Relaxed structures from a DFT study of gaseous SiH2(OiPr); name: dihydrido(isopropoxo)silicon

They can include metastable forms and fragments. An ion may have rearranged or come apart. Learned potentials proposed many of the starting structures.

The neutral form of SiH2(OiPr) (3 C, 9 H, 1 O and 1 Si atoms, doublet), relaxed in ωB97X-D3(BJ):
14
pbc="F F F"
Si -2.323 -0.807 -0.128
H -3.555 -0.025 -0.43
H -2.348 -1.317 1.282
C 0.861 1.255 0.662
C 0.26 -0.052 0.167
C 1.082 -0.7 -0.94
O -1.059 0.229 -0.319
H 0.235 1.693 1.454
H 1.872 1.088 1.066
H 0.928 1.978 -0.166
H 0.182 -0.756 1.018
H 2.099 -0.929 -0.586
H 0.612 -1.637 -1.277
H 1.155 -0.02 -1.804

The cation of SiH2(OiPr) (3 C, 9 H, 1 O and 1 Si atoms, charge +1, singlet), relaxed in ωB97X-D3(BJ):
14
pbc="F F F"
Si 0.886 -1.539 1.502
H 1.844 -2.094 0.535
H 0.666 -2.143 2.819
C 0.85 0.389 -1.023
C -0.148 0.686 0.074
C -1.601 0.592 -0.339
O 0.042 -0.271 1.203
H 0.743 1.14 -1.82
H 0.668 -0.599 -1.477
H 1.889 0.447 -0.66
H 0.059 1.656 0.548
H -1.807 1.365 -1.095
H -2.268 0.763 0.517
H -1.824 -0.391 -0.785

The anion of SiH2(OiPr) (3 C, 9 H, 1 O and 1 Si atoms, charge -1, singlet), relaxed in ωB97X-D3(BJ):
14
pbc="F F F"
Si 0.736 2.387 0.813
H -0.314 2.133 1.938
H -0.369 2.747 -0.225
C -0.376 -0.195 -1.377
C -0.041 -0.159 0.116
C 0.333 -1.548 0.641
O 1.021 0.724 0.361
H -1.237 -0.855 -1.588
H 0.496 -0.559 -1.949
H -0.617 0.822 -1.72
H -0.944 0.186 0.663
H -0.479 -2.279 0.477
H 0.549 -1.496 1.72
H 1.242 -1.91 0.129

The neutral form of SiH(OiPr) (3 C, 8 H, 1 O and 1 Si atoms, singlet), relaxed in ωB97X-D3(BJ):
13
pbc="F F F"
Si 0.324 2.382 -1.482
H -0.568 1.522 -2.409
C -0.996 -0.037 1.084
C -0.073 -0.018 -0.125
C 1.077 -1.009 -0.008
O 0.475 1.301 -0.26
H -1.812 0.691 0.962
H -1.439 -1.037 1.214
H -0.435 0.219 1.997
H -0.657 -0.236 -1.039
H 0.692 -2.036 0.089
H 1.721 -0.964 -0.9
H 1.691 -0.778 0.876

The cation of SiH(OiPr) (3 C, 8 H, 1 O and 1 Si atoms, charge +1, doublet), relaxed in ωB97X-D3(BJ):
13
pbc="F F F"
Si 1.373 -0.371 -2.103
H 1.332 0.119 -3.526
C -0.617 1.265 0.623
C -0.519 -0.13 0.045
C 0.302 -1.11 0.858
O 0.087 -0.003 -1.311
H -1.172 1.936 -0.048
H -1.158 1.214 1.579
H 0.383 1.685 0.817
H -1.517 -0.536 -0.178
H 0.357 -2.095 0.369
H -0.172 -1.255 1.84
H 1.319 -0.721 1.034

The anion of SiH(OiPr) (3 C, 8 H, 1 O and 1 Si atoms, charge -1, doublet), relaxed in ωB97X-D3(BJ):
13
pbc="F F F"
Si 0.551 2.261 -1.618
H 0.204 1.073 -2.575
C -1.018 -0.111 1.23
C -0.221 0.089 -0.06
C 0.976 -0.863 -0.135
O 0.201 1.423 -0.129
H -1.876 0.58 1.254
H -1.394 -1.146 1.317
H -0.381 0.106 2.104
H -0.886 -0.134 -0.922
H 0.657 -1.92 -0.106
H 1.528 -0.683 -1.071
H 1.66 -0.674 0.71
